Relaxed structures: Pnma Ca3SiO(110) on P63/mmc MoSe2(0001)

1 cell of Ca3SiO(110) on 8 of MoSe2(0001), with [001] along [11-20]; the film is strained by −0.1% and −0.5% in the plane and +0.2% along its normal. The learned potential PET-MAD placed the film on the substrate, for up to three pairs of terminations. DFT then relaxed up to 6 Å on each side of the interface, with the rest of the substrate held and the rest of the film rigid, and the same atoms of each slab alone.

The interface (54 Ca, 32 Mo, 18 O, 64 Se and 18 Si atoms), relaxed in r2SCAN+rVV10:
186
Lattice="6.6199 0 0 0 11.466 0 0 0 64" pbc="T T F"
Se 1.66 0.955 7.284
Se 4.97 0.955 7.284
Se 0.005 3.822 7.284
Se 3.315 3.822 7.284
Se 1.66 6.688 7.284
Se 4.97 6.688 7.284
Se 0.005 9.555 7.284
Se 3.315 9.555 7.284
Mo 0.003 1.91 8.938
Mo 3.313 1.91 8.938
Mo 1.658 4.777 8.938
Mo 4.968 4.777 8.938
Mo 0.003 7.643 8.938
Mo 3.313 7.643 8.938
Mo 1.658 10.51 8.938
Mo 4.968 10.51 8.938
Se 1.657 0.954 10.587
Se 4.967 0.954 10.587
Se 0.002 3.82 10.587
Se 3.312 3.82 10.587
Se 1.657 6.687 10.587
Se 4.967 6.687 10.587
Se 0.002 9.553 10.587
Se 3.312 9.553 10.587
Se 0 1.911 13.872
Se 3.31 1.911 13.872
Se 1.655 4.777 13.872
Se 4.965 4.777 13.872
Se 0 7.644 13.872
Se 3.31 7.644 13.872
Se 1.655 10.51 13.872
Se 4.965 10.51 13.872
Mo 1.655 0.956 15.531
Mo 4.965 0.956 15.531
Mo 0 3.822 15.531
Mo 3.31 3.822 15.531
Mo 1.655 6.688 15.531
Mo 4.965 6.688 15.531
Mo 0 9.555 15.531
Mo 3.31 9.555 15.531
Se 0 1.911 17.191
Se 3.31 1.911 17.191
Se 1.655 4.777 17.191
Se 4.965 4.777 17.191
Se 0 7.644 17.191
Se 3.31 7.644 17.191
Se 1.655 10.51 17.191
Se 4.965 10.51 17.191
Se 1.655 0.956 20.435
Se 4.965 0.956 20.435
Se 0 3.822 20.435
Se 3.31 3.822 20.435
Se 1.655 6.688 20.435
Se 4.965 6.688 20.435
Se 0 9.555 20.435
Se 3.31 9.555 20.435
Mo 0 1.911 22.094
Mo 3.31 1.911 22.094
Mo 1.655 4.777 22.094
Mo 4.965 4.777 22.094
Mo 0 7.644 22.094
Mo 3.31 7.644 22.094
Mo 1.655 10.51 22.094
Mo 4.965 10.51 22.094
Se 1.655 0.956 23.753
Se 4.965 0.956 23.753
Se 0 3.822 23.753
Se 3.31 3.822 23.753
Se 1.655 6.688 23.753
Se 4.965 6.688 23.753
Se 0 9.555 23.753
Se 3.31 9.555 23.753
Se 3.336 1.95 26.873
Se 0.043 7.623 26.928
Se 0.029 1.92 26.99
Se 1.723 4.791 26.995
Se 4.979 4.791 27.002
Se 3.353 7.672 26.988
Se 1.702 10.533 26.969
Se 5.014 10.564 26.998
Mo 1.793 1.012 28.613
Mo 4.878 1.053 28.628
Mo 3.337 3.74 28.648
Mo 0.05 3.857 28.624
Mo 1.675 6.726 28.641
Mo 5.03 6.739 28.641
Mo 0.054 9.486 28.597
Mo 3.353 9.582 28.633
Se 0.054 1.937 30.213
Se 1.653 10.536 30.245
Se 1.697 4.798 30.301
Se 5.017 4.801 30.274
Se 0.044 7.658 30.337
Se 3.352 7.653 30.288
Se 5.067 10.553 30.253
Se 3.266 1.848 30.497
Ca 3.41 9.697 32.495
Ca 5.849 0.97 32.785
Ca 3.675 3.917 32.784
Si 2.605 1.126 32.864
O 5.575 3.014 33.968
O 2.369 8.86 34.147
Ca 0.623 7.787 34.751
Ca 0.97 2.514 35.039
Si 5.583 10.62 35.301
Ca 2.046 10.734 35.276
Ca 4.236 1.893 35.395
Ca 5.558 4.854 35.39
Si 2.515 5.098 35.352
Ca 3.829 7.949 35.512
O 5.745 6.918 36.502
O 2.346 1.229 36.603
Ca 0.882 6.015 37.774
Ca 0.58 0.495 37.925
Ca 2.561 3.139 37.95
Ca 5.958 8.883 37.864
Ca 3.871 0.042 37.985
Si 5.716 3.164 37.971
Ca 4.176 6.067 38.115
Si 2.404 8.84 38.075
O 2.401 5.051 39.301
O 5.711 10.784 39.3
Ca 0.703 3.987 40.529
Si 2.398 1.241 40.64
Ca 4.104 9.662 40.604
Ca 5.494 1.224 40.657
Si 5.708 6.949 40.673
Ca 2.184 6.963 40.651
Ca 0.796 9.992 40.706
Ca 4.014 4.199 40.781
O 5.709 3.138 42.015
O 2.399 8.871 42.015
Ca 0.79 2.076 43.242
Ca 4.008 7.75 43.318
Si 2.411 5.037 43.387
Ca 5.932 5.052 43.364
Ca 0.696 8.079 43.421
Ca 2.623 10.779 43.37
Si 5.721 10.796 43.353
Ca 4.097 2.288 43.496
O 2.401 1.226 44.728
O 5.711 6.959 44.728
Ca 0.703 0.162 45.957
Ca 4.104 5.837 46.031
Ca 2.184 3.139 46.079
Si 5.708 3.125 46.101
Ca 0.796 6.167 46.134
Si 2.398 8.883 46.067
Ca 5.494 8.866 46.085
Ca 4.014 0.374 46.209
O 2.399 5.046 47.443
O 5.709 10.779 47.443
Ca 4.008 3.925 48.745
Ca 0.79 9.717 48.67
Si 2.411 1.213 48.815
Ca 5.932 1.228 48.792
Ca 0.696 4.255 48.849
Ca 2.623 6.955 48.798
Si 5.721 6.972 48.781
Ca 4.097 9.929 48.924
O 5.711 3.134 50.156
O 2.401 8.867 50.156
Si 2.426 5.082 51.395
Ca 0.703 7.804 51.384
Ca 4.223 1.936 51.517
Ca 0.948 2.439 51.482
Ca 2.187 10.781 51.495
Si 5.702 10.753 51.477
Ca 5.458 5.032 51.575
Ca 3.972 7.941 51.64
O 2.439 1.217 52.815
O 5.68 6.982 52.923
Ca 0.922 5.923 53.985
Ca 5.882 9.036 54.044
Ca 0.543 0.666 54.102
Si 2.308 8.755 54.067
Ca 2.836 3.086 54.245
Si 5.829 3.323 54.208
Ca 3.774 11.344 54.338
Ca 4.091 6.081 54.593
O 2.378 4.982 55.373
O 5.828 10.86 55.499
Ca 1.152 10.07 56.552
Si 2.251 1.233 56.669
Ca 5.317 1.222 56.768
Ca 1.151 3.921 56.751

The strained slab of Pnma Ca3SiO(110) alone (54 Ca, 18 O and 18 Si atoms), relaxed in r2SCAN+rVV10:
90
Lattice="6.6199 0 0 0 11.466 0 0 0 38.4" pbc="T T F"
Ca 6.101 1.243 7.136
Si 2.58 1.222 7.216
Ca 3.672 10.005 7.179
Ca 3.677 3.858 7.34
O 5.608 3.081 8.413
O 2.465 8.942 8.565
Ca 0.748 7.856 9.354
Ca 1.037 2.553 9.555
Si 5.619 10.629 9.699
Ca 2.026 10.832 9.688
Ca 4.274 1.836 9.806
Si 2.545 5.158 9.826
Ca 5.587 4.892 9.882
Ca 3.904 8.014 9.966
O 5.785 6.956 11
O 2.391 1.257 11.101
Ca 0.897 6.021 12.277
Ca 3.897 0.052 12.449
Ca 0.631 0.525 12.421
Ca 2.636 3.157 12.43
Si 5.758 3.182 12.43
Ca 5.996 8.911 12.351
Si 2.425 8.858 12.522
Ca 4.194 6.122 12.591
O 2.432 5.071 13.772
O 5.742 10.804 13.772
Ca 0.734 4.008 15
Ca 5.525 1.245 15.128
Si 2.429 1.262 15.111
Ca 2.215 6.984 15.123
Si 5.739 6.97 15.145
Ca 4.135 9.683 15.075
Ca 0.827 10.012 15.177
Ca 4.045 4.22 15.252
O 5.74 3.159 16.486
O 2.43 8.892 16.487
Ca 0.821 2.097 17.713
Ca 5.963 5.073 17.835
Ca 4.039 7.771 17.789
Ca 2.654 10.8 17.841
Si 5.752 10.817 17.824
Si 2.442 5.058 17.858
Ca 0.727 8.1 17.892
Ca 4.128 2.309 17.967
O 2.432 1.247 19.2
O 5.742 6.98 19.199
Ca 0.734 0.183 20.428
Ca 4.135 5.858 20.503
Si 2.429 8.903 20.539
Si 5.739 3.146 20.572
Ca 2.215 3.16 20.55
Ca 0.827 6.188 20.605
Ca 5.525 8.887 20.556
Ca 4.045 0.395 20.68
O 2.43 5.067 21.914
O 5.74 10.8 21.914
Ca 0.821 9.738 23.141
Ca 4.039 3.946 23.216
Si 2.442 1.234 23.286
Ca 5.963 1.249 23.263
Ca 0.727 4.276 23.32
Ca 2.654 6.976 23.269
Si 5.752 6.992 23.252
Ca 4.128 9.95 23.395
O 5.742 3.155 24.627
O 2.432 8.888 24.627
Si 2.457 5.103 25.866
Ca 0.734 7.825 25.855
Si 5.734 10.774 25.949
Ca 4.254 1.957 25.988
Ca 0.979 2.46 25.953
Ca 5.489 5.053 26.047
Ca 2.218 10.802 25.966
Ca 4.003 7.962 26.111
O 2.47 1.237 27.286
O 5.711 7.003 27.394
Ca 0.953 5.943 28.456
Si 2.339 8.776 28.538
Ca 5.913 9.057 28.515
Ca 0.574 0.687 28.573
Ca 2.867 3.107 28.716
Si 5.86 3.344 28.679
Ca 3.805 11.365 28.809
Ca 4.122 6.101 29.064
O 2.409 5.003 29.844
O 5.859 10.881 29.97
Ca 1.183 10.091 31.023
Si 2.282 1.254 31.14
Ca 5.348 1.243 31.239
Ca 1.182 3.942 31.223

The interface (54 Ca, 32 Mo, 18 O, 64 Se and 18 Si atoms), relaxed in r2SCAN+rVV10:
186
Lattice="6.6199 0 0 0 11.466 0 0 0 64" pbc="T T F"
Se 1.66 0.955 7.254
Se 4.97 0.955 7.254
Se 0.005 3.822 7.254
Se 3.315 3.822 7.254
Se 1.66 6.688 7.254
Se 4.97 6.688 7.254
Se 0.005 9.555 7.254
Se 3.315 9.555 7.254
Mo 0.003 1.91 8.909
Mo 3.313 1.91 8.909
Mo 1.658 4.777 8.909
Mo 4.968 4.777 8.909
Mo 0.003 7.643 8.909
Mo 3.313 7.643 8.909
Mo 1.658 10.51 8.909
Mo 4.968 10.51 8.909
Se 1.657 0.954 10.558
Se 4.967 0.954 10.558
Se 0.002 3.82 10.558
Se 3.312 3.82 10.558
Se 1.657 6.687 10.558
Se 4.967 6.687 10.558
Se 0.002 9.553 10.558
Se 3.312 9.553 10.558
Se 0 1.911 13.843
Se 3.31 1.911 13.843
Se 1.655 4.777 13.843
Se 4.965 4.777 13.843
Se 0 7.644 13.843
Se 3.31 7.644 13.843
Se 1.655 10.51 13.843
Se 4.965 10.51 13.843
Mo 1.655 0.956 15.502
Mo 4.965 0.956 15.502
Mo 0 3.822 15.502
Mo 3.31 3.822 15.502
Mo 1.655 6.688 15.502
Mo 4.965 6.688 15.502
Mo 0 9.555 15.502
Mo 3.31 9.555 15.502
Se 0 1.911 17.161
Se 3.31 1.911 17.161
Se 1.655 4.777 17.161
Se 4.965 4.777 17.161
Se 0 7.644 17.161
Se 3.31 7.644 17.161
Se 1.655 10.51 17.161
Se 4.965 10.51 17.161
Se 1.655 0.956 20.406
Se 4.965 0.956 20.406
Se 0 3.822 20.406
Se 3.31 3.822 20.406
Se 1.655 6.688 20.406
Se 4.965 6.688 20.406
Se 0 9.555 20.406
Se 3.31 9.555 20.406
Mo 0 1.911 22.065
Mo 3.31 1.911 22.065
Mo 1.655 4.777 22.065
Mo 4.965 4.777 22.065
Mo 0 7.644 22.065
Mo 3.31 7.644 22.065
Mo 1.655 10.51 22.065
Mo 4.965 10.51 22.065
Se 1.655 0.956 23.724
Se 4.965 0.956 23.724
Se 0 3.822 23.724
Se 3.31 3.822 23.724
Se 1.655 6.688 23.724
Se 4.965 6.688 23.724
Se 0 9.555 23.724
Se 3.31 9.555 23.724
Se 3.333 1.923 26.946
Se 4.968 4.805 26.852
Se 1.674 10.479 26.904
Se 0.025 1.954 26.974
Se 1.66 4.775 26.968
Se 3.353 7.645 26.973
Se 6.611 7.645 26.979
Se 4.984 10.527 26.964
Mo 1.683 0.877 28.572
Mo 4.983 0.971 28.608
Mo 3.424 3.868 28.591
Mo 6.51 3.907 28.606
Mo 4.969 6.596 28.625
Mo 1.68 6.712 28.603
Mo 0.04 9.592 28.617
Mo 3.306 9.581 28.616
Se 0.076 1.941 30.231
Se 3.282 1.925 30.22
Se 1.684 4.792 30.193
Se 0.026 7.656 30.254
Se 3.327 7.654 30.277
Se 1.675 10.513 30.311
Se 4.982 10.507 30.263
Se 4.896 4.703 30.477
Ca 5.024 1.082 32.469
Ca 0.853 3.82 32.764
Si 4.218 3.973 32.849
Ca 5.287 6.763 32.769
O 0.573 5.857 33.953
O 3.999 0.236 34.126
Ca 2.275 10.618 34.794
Ca 2.579 5.34 35.046
Si 0.591 1.999 35.289
Ca 3.664 2.11 35.253
Ca 5.85 4.739 35.37
Ca 0.561 7.691 35.375
Si 4.129 7.931 35.354
Ca 5.473 10.803 35.476
O 0.739 9.751 36.493
O 3.975 4.062 36.596
Ca 2.454 8.812 37.808
Ca 0.962 0.245 37.862
Ca 5.533 2.89 37.93
Ca 4.181 5.971 37.939
Si 4.012 0.212 38.036
Ca 2.246 3.297 37.956
Si 0.727 5.987 37.972
Ca 5.747 8.931 38.062
O 0.711 2.143 39.292
O 4.021 7.876 39.292
Ca 5.633 1.08 40.52
Ca 0.494 4.056 40.643
Ca 2.414 6.754 40.595
Si 0.708 9.8 40.631
Ca 3.804 9.783 40.649
Si 4.018 4.042 40.665
Ca 5.726 7.084 40.697
Ca 2.324 1.292 40.772
O 4.019 0.231 42.006
O 0.709 5.964 42.007
Ca 5.72 10.635 43.233
Ca 2.318 4.843 43.309
Si 4.031 7.889 43.344
Si 0.721 2.13 43.378
Ca 4.242 2.145 43.355
Ca 5.626 5.172 43.412
Ca 0.933 7.872 43.361
Ca 2.408 10.847 43.487
O 4.021 4.052 44.719
O 0.711 9.785 44.719
Ca 5.633 8.721 45.948
Ca 2.414 2.93 46.023
Ca 0.494 0.232 46.07
Si 4.018 0.218 46.092
Ca 5.726 3.26 46.125
Si 0.708 5.975 46.059
Ca 3.804 5.959 46.076
Ca 2.324 8.933 46.2
O 0.709 2.139 47.434
O 4.019 7.872 47.434
Ca 2.318 1.018 48.736
Ca 5.72 6.81 48.661
Ca 5.626 1.347 48.84
Ca 0.933 4.048 48.789
Si 4.031 4.064 48.772
Si 0.721 9.772 48.806
Ca 4.242 9.787 48.783
Ca 2.408 7.022 48.915
O 4.021 0.227 50.147
O 0.711 5.96 50.147
Ca 5.633 4.897 51.375
Si 4.038 7.882 51.408
Ca 2.333 10.61 51.386
Ca 3.79 2.148 51.488
Si 0.668 2.163 51.453
Ca 2.409 5.229 51.566
Ca 0.446 7.881 51.56
Ca 5.619 10.814 51.596
O 4.015 4.061 52.8
O 0.675 9.821 52.907
Si 3.931 0.134 54.032
Ca 0.871 0.408 54.031
Ca 2.516 8.75 53.994
Ca 2.168 3.494 54.135
Ca 4.455 5.925 54.247
Si 0.818 6.159 54.225
Ca 5.42 2.754 54.262
Ca 5.676 8.928 54.552
O 3.982 7.819 55.372
O 0.829 2.211 55.494
Ca 2.804 1.417 56.528
Si 3.876 4.055 56.664
Ca 2.753 6.74 56.741
Ca 0.301 4.002 56.788

The strained slab of Pnma Ca3SiO(110) alone (54 Ca, 18 O and 18 Si atoms), relaxed in r2SCAN+rVV10:
90
Lattice="6.6199 0 0 0 11.466 0 0 0 38.4" pbc="T T F"
Ca 1.093 4.098 7.113
Ca 5.282 1.383 7.161
Si 4.183 4.064 7.203
Ca 5.268 6.702 7.337
O 0.592 5.921 8.402
O 4.082 0.31 8.546
Ca 2.389 10.673 9.386
Ca 2.633 5.373 9.567
Si 0.612 2.001 9.685
Ca 3.628 2.197 9.668
Ca 5.877 4.671 9.779
Si 4.147 7.983 9.833
Ca 0.577 7.721 9.872
Ca 5.537 10.861 9.933
O 0.769 9.782 10.991
O 4.01 4.082 11.092
Ca 0.993 0.265 12.348
Ca 2.454 8.811 12.314
Ca 5.553 2.892 12.39
Si 0.761 5.996 12.432
Ca 4.25 5.983 12.418
Si 4.026 0.227 12.486
Ca 2.292 3.321 12.456
Ca 5.752 8.984 12.539
O 0.735 2.159 13.763
O 4.045 7.892 13.762
Ca 5.657 1.095 14.991
Ca 0.518 4.072 15.114
Si 4.042 4.058 15.135
Ca 2.438 6.77 15.066
Si 0.732 9.816 15.102
Ca 3.827 9.799 15.119
Ca 2.347 1.307 15.243
Ca 5.75 7.1 15.168
O 4.043 0.246 16.477
O 0.733 5.979 16.477
Ca 5.743 10.65 17.704
Si 0.744 2.146 17.849
Ca 4.266 2.161 17.826
Ca 2.341 4.858 17.779
Ca 0.956 7.888 17.832
Si 4.054 7.904 17.815
Ca 5.65 5.188 17.883
Ca 2.431 10.862 17.958
O 4.045 4.067 19.19
O 0.735 9.8 19.19
Ca 5.657 8.737 20.419
Ca 0.518 0.247 20.541
Ca 2.438 2.946 20.493
Si 0.732 5.991 20.529
Ca 3.827 5.974 20.547
Si 4.042 0.233 20.563
Ca 5.75 3.275 20.596
Ca 2.347 8.949 20.671
O 0.733 2.155 21.905
O 4.043 7.888 21.905
Ca 5.743 6.826 23.132
Ca 2.341 1.034 23.207
Si 4.054 4.08 23.243
Ca 5.65 1.363 23.311
Ca 0.956 4.063 23.26
Si 0.744 9.787 23.277
Ca 4.266 9.802 23.254
Ca 2.431 7.038 23.386
O 4.045 0.243 24.618
O 0.735 5.976 24.618
Ca 5.657 4.912 25.846
Si 0.691 2.179 25.924
Si 4.062 7.898 25.879
Ca 2.356 10.626 25.857
Ca 3.814 2.164 25.959
Ca 2.433 5.245 26.037
Ca 0.47 7.897 26.031
Ca 5.642 10.83 26.067
O 4.039 4.076 27.27
O 0.698 9.836 27.378
Si 3.954 0.15 28.503
Ca 0.894 0.424 28.501
Ca 2.54 8.765 28.465
Ca 2.191 3.51 28.606
Ca 5.444 2.77 28.733
Ca 4.478 5.941 28.718
Si 0.842 6.174 28.696
Ca 5.7 8.944 29.023
O 4.005 7.834 29.843
O 0.853 2.226 29.965
Ca 2.828 1.432 30.999
Si 3.899 4.071 31.134
Ca 2.777 6.755 31.212
Ca 0.324 4.017 31.259

The interface (54 Ca, 32 Mo, 18 O, 64 Se and 18 Si atoms), relaxed in r2SCAN+rVV10:
186
Lattice="6.6199 0 0 0 11.466 0 0 0 64" pbc="T T F"
Se 1.66 0.955 7.183
Se 4.97 0.955 7.183
Se 0.005 3.822 7.183
Se 3.315 3.822 7.183
Se 1.66 6.688 7.183
Se 4.97 6.688 7.183
Se 0.005 9.555 7.183
Se 3.315 9.555 7.183
Mo 0.003 1.91 8.838
Mo 3.313 1.91 8.838
Mo 1.658 4.777 8.838
Mo 4.968 4.777 8.838
Mo 0.003 7.643 8.838
Mo 3.313 7.643 8.838
Mo 1.658 10.51 8.838
Mo 4.968 10.51 8.838
Se 1.657 0.954 10.487
Se 4.967 0.954 10.487
Se 0.002 3.82 10.487
Se 3.312 3.82 10.487
Se 1.657 6.687 10.487
Se 4.967 6.687 10.487
Se 0.002 9.553 10.487
Se 3.312 9.553 10.487
Se 0 1.911 13.772
Se 3.31 1.911 13.772
Se 1.655 4.777 13.772
Se 4.965 4.777 13.772
Se 0 7.644 13.772
Se 3.31 7.644 13.772
Se 1.655 10.51 13.772
Se 4.965 10.51 13.772
Mo 1.655 0.956 15.431
Mo 4.965 0.956 15.431
Mo 0 3.822 15.431
Mo 3.31 3.822 15.431
Mo 1.655 6.688 15.431
Mo 4.965 6.688 15.431
Mo 0 9.555 15.431
Mo 3.31 9.555 15.431
Se 0 1.911 17.09
Se 3.31 1.911 17.09
Se 1.655 4.777 17.09
Se 4.965 4.777 17.09
Se 0 7.644 17.09
Se 3.31 7.644 17.09
Se 1.655 10.51 17.09
Se 4.965 10.51 17.09
Se 1.655 0.956 20.335
Se 4.965 0.956 20.335
Se 0 3.822 20.335
Se 3.31 3.822 20.335
Se 1.655 6.688 20.335
Se 4.965 6.688 20.335
Se 0 9.555 20.335
Se 3.31 9.555 20.335
Mo 0 1.911 21.994
Mo 3.31 1.911 21.994
Mo 1.655 4.777 21.994
Mo 4.965 4.777 21.994
Mo 0 7.644 21.994
Mo 3.31 7.644 21.994
Mo 1.655 10.51 21.994
Mo 4.965 10.51 21.994
Se 1.655 0.956 23.653
Se 4.965 0.956 23.653
Se 0 3.822 23.653
Se 3.31 3.822 23.653
Se 1.655 6.688 23.653
Se 4.965 6.688 23.653
Se 0 9.555 23.653
Se 3.31 9.555 23.653
Se 1.632 4.791 26.794
Se 4.964 10.512 26.82
Se 3.305 1.953 26.914
Se 6.612 1.965 26.925
Se 4.951 4.77 26.924
Se 0.022 7.658 26.874
Se 3.264 7.661 26.885
Se 1.639 10.56 26.882
Mo 4.958 0.884 28.521
Mo 1.621 6.601 28.538
Mo 4.966 6.749 28.505
Mo 3.327 9.62 28.517
Mo 6.586 9.587 28.53
Mo 1.654 0.982 28.557
Mo 0.112 3.907 28.574
Mo 3.163 3.892 28.558
Se 4.921 4.857 30.127
Se 3.293 7.692 30.125
Se 3.353 1.934 30.195
Se 6.578 1.918 30.2
Se 6.608 7.662 30.193
Se 1.643 10.5 30.175
Se 4.958 10.508 30.235
Se 1.64 4.706 30.445
Ca 1.77 0.869 32.519
Ca 5.241 3.429 32.554
Si 1.74 3.798 32.812
Ca 3.102 6.495 32.768
O 4.985 1.988 34.117
O 1.733 7.557 34.078
Ca 6.619 8.668 34.809
Ca 4.736 0.1 35.185
Ca 3.395 3.079 35.214
Ca 1.222 5.718 35.199
Si 4.837 5.834 35.274
Si 1.674 11.41 35.337
Ca 0.081 2.607 35.355
Ca 3.127 8.474 35.498
O 4.976 9.579 36.473
O 1.626 3.834 36.626
Ca 3.246 4.993 37.84
Ca 0.033 10.598 37.791
Ca 5.225 7.662 37.867
Ca 1.877 1.947 37.983
Si 4.972 1.912 37.979
Ca 6.578 4.648 38.036
Si 1.633 7.676 38.028
Ca 3.352 10.43 38.025
O 1.65 0.022 39.287
O 4.96 5.755 39.287
Ca 3.262 6.818 40.515
Ca 0.043 1.144 40.59
Ca 4.743 3.842 40.638
Ca 1.433 9.581 40.644
Si 4.957 9.564 40.626
Ca 3.355 0.814 40.692
Si 1.647 3.856 40.66
Ca 6.573 6.606 40.767
O 4.958 1.934 42.002
O 1.648 7.668 42.001
Ca 3.349 8.729 43.228
Si 1.66 0.009 43.339
Ca 6.567 3.055 43.304
Ca 5.181 0.026 43.356
Ca 3.255 2.726 43.407
Ca 1.871 5.753 43.35
Si 4.97 5.768 43.373
Ca 0.037 8.518 43.482
O 1.65 3.846 44.714
O 4.96 9.579 44.715
Ca 3.262 10.643 45.943
Ca 0.043 4.968 46.017
Ca 1.433 1.939 46.071
Si 4.957 1.923 46.053
Ca 3.355 4.638 46.12
Si 1.647 7.68 46.087
Ca 4.743 7.667 46.065
Ca 6.573 10.431 46.195
O 1.648 0.026 47.429
O 4.958 5.759 47.429
Ca 3.349 1.088 48.656
Ca 6.567 6.88 48.731
Si 1.66 3.834 48.767
Ca 5.181 3.851 48.784
Ca 3.255 6.551 48.835
Ca 1.871 9.578 48.778
Si 4.97 9.593 48.801
Ca 0.037 0.876 48.91
O 4.96 1.938 50.142
O 1.65 7.671 50.142
Si 1.68 0.04 51.429
Ca 3.262 3.001 51.37
Si 4.962 5.769 51.422
Ca 0.014 8.757 51.435
Ca 4.719 0.031 51.542
Ca 1.386 5.758 51.461
Ca 3.326 8.517 51.601
Ca 6.586 2.772 51.666
O 1.65 3.871 52.803
O 4.974 9.57 52.939
Ca 3.375 4.957 53.858
Si 1.66 7.716 54.025
Ca 0.132 10.725 53.992
Si 5.085 1.904 54.199
Ca 2.037 2.028 54.277
Ca 5.207 7.591 54.264
Ca 0.083 4.76 54.459
Ca 3.29 10.477 54.507
O 1.615 0.115 55.385
O 4.661 5.731 55.531
Ca 2.656 6.533 56.542
Ca 4.616 3.782 56.711
Si 1.624 3.841 56.787
Ca 0.512 1.16 56.861

The strained slab of Pnma Ca3SiO(110) alone (54 Ca, 18 O and 18 Si atoms), relaxed in r2SCAN+rVV10:
90
Lattice="6.6199 0 0 0 11.466 0 0 0 38.4" pbc="T T F"
Ca 5.3 3.849 7.07
Ca 2.872 6.567 7.12
Si 1.77 3.887 7.161
Ca 2.853 1.249 7.294
O 4.799 2.029 8.359
O 1.67 7.641 8.503
Ca 6.598 8.743 9.345
Ca 0.219 2.579 9.528
Ca 1.214 5.753 9.623
Si 4.819 5.949 9.643
Ca 3.463 3.279 9.736
Ca 4.784 0.229 9.828
Si 1.734 11.435 9.791
Ca 3.125 8.555 9.891
O 4.976 9.636 10.948
O 1.598 3.871 11.05
Ca 3.142 5.063 12.345
Ca 5.2 7.689 12.306
Ca 0.04 10.611 12.271
Ca 1.838 1.972 12.377
Si 4.968 1.958 12.389
Ca 6.5 4.634 12.414
Si 1.612 7.727 12.443
Ca 3.338 10.436 12.495
O 1.63 0.064 13.72
O 4.94 5.797 13.72
Ca 3.242 6.86 14.948
Ca 0.023 1.185 15.023
Ca 3.335 0.856 15.125
Si 1.627 3.898 15.092
Ca 4.724 3.884 15.07
Ca 1.413 9.623 15.076
Si 4.938 9.606 15.059
Ca 6.553 6.648 15.2
O 4.938 1.976 16.434
O 1.628 7.71 16.434
Ca 6.547 3.097 17.737
Ca 3.329 8.771 17.661
Si 1.64 0.051 17.772
Ca 5.162 0.068 17.789
Ca 3.235 2.768 17.84
Ca 1.851 5.795 17.783
Si 4.95 5.81 17.806
Ca 0.017 8.559 17.915
O 1.63 3.888 19.147
O 4.94 9.621 19.147
Ca 3.242 10.685 20.376
Ca 1.413 1.981 20.504
Si 4.938 1.965 20.486
Ca 0.023 5.01 20.45
Si 1.627 7.722 20.52
Ca 4.724 7.708 20.498
Ca 3.335 4.68 20.553
Ca 6.553 10.473 20.628
O 1.628 0.068 21.862
O 4.938 5.801 21.862
Ca 3.329 1.13 23.089
Si 1.64 3.876 23.2
Ca 5.162 3.893 23.217
Ca 6.547 6.922 23.164
Ca 1.851 9.62 23.211
Si 4.95 9.634 23.234
Ca 0.017 0.918 23.343
Ca 3.235 6.593 23.268
O 4.94 1.98 24.575
O 1.63 7.713 24.575
Ca 3.242 3.043 25.803
Si 1.66 0.082 25.862
Ca 1.366 5.8 25.893
Si 4.942 5.81 25.855
Ca 6.614 8.798 25.868
Ca 4.699 0.072 25.975
Ca 3.306 8.559 26.034
Ca 6.566 2.814 26.098
O 1.63 3.913 27.235
O 4.954 9.612 27.372
Ca 3.355 4.999 28.291
Ca 0.113 10.767 28.424
Si 1.64 7.757 28.458
Si 5.065 1.946 28.631
Ca 2.017 2.07 28.71
Ca 5.187 7.633 28.697
Ca 0.063 4.802 28.891
Ca 3.27 10.519 28.94
O 1.595 0.157 29.817
O 4.641 5.772 29.964
Ca 2.636 6.575 30.974
Ca 4.596 3.824 31.144
Si 1.605 3.883 31.219
Ca 0.492 1.202 31.294
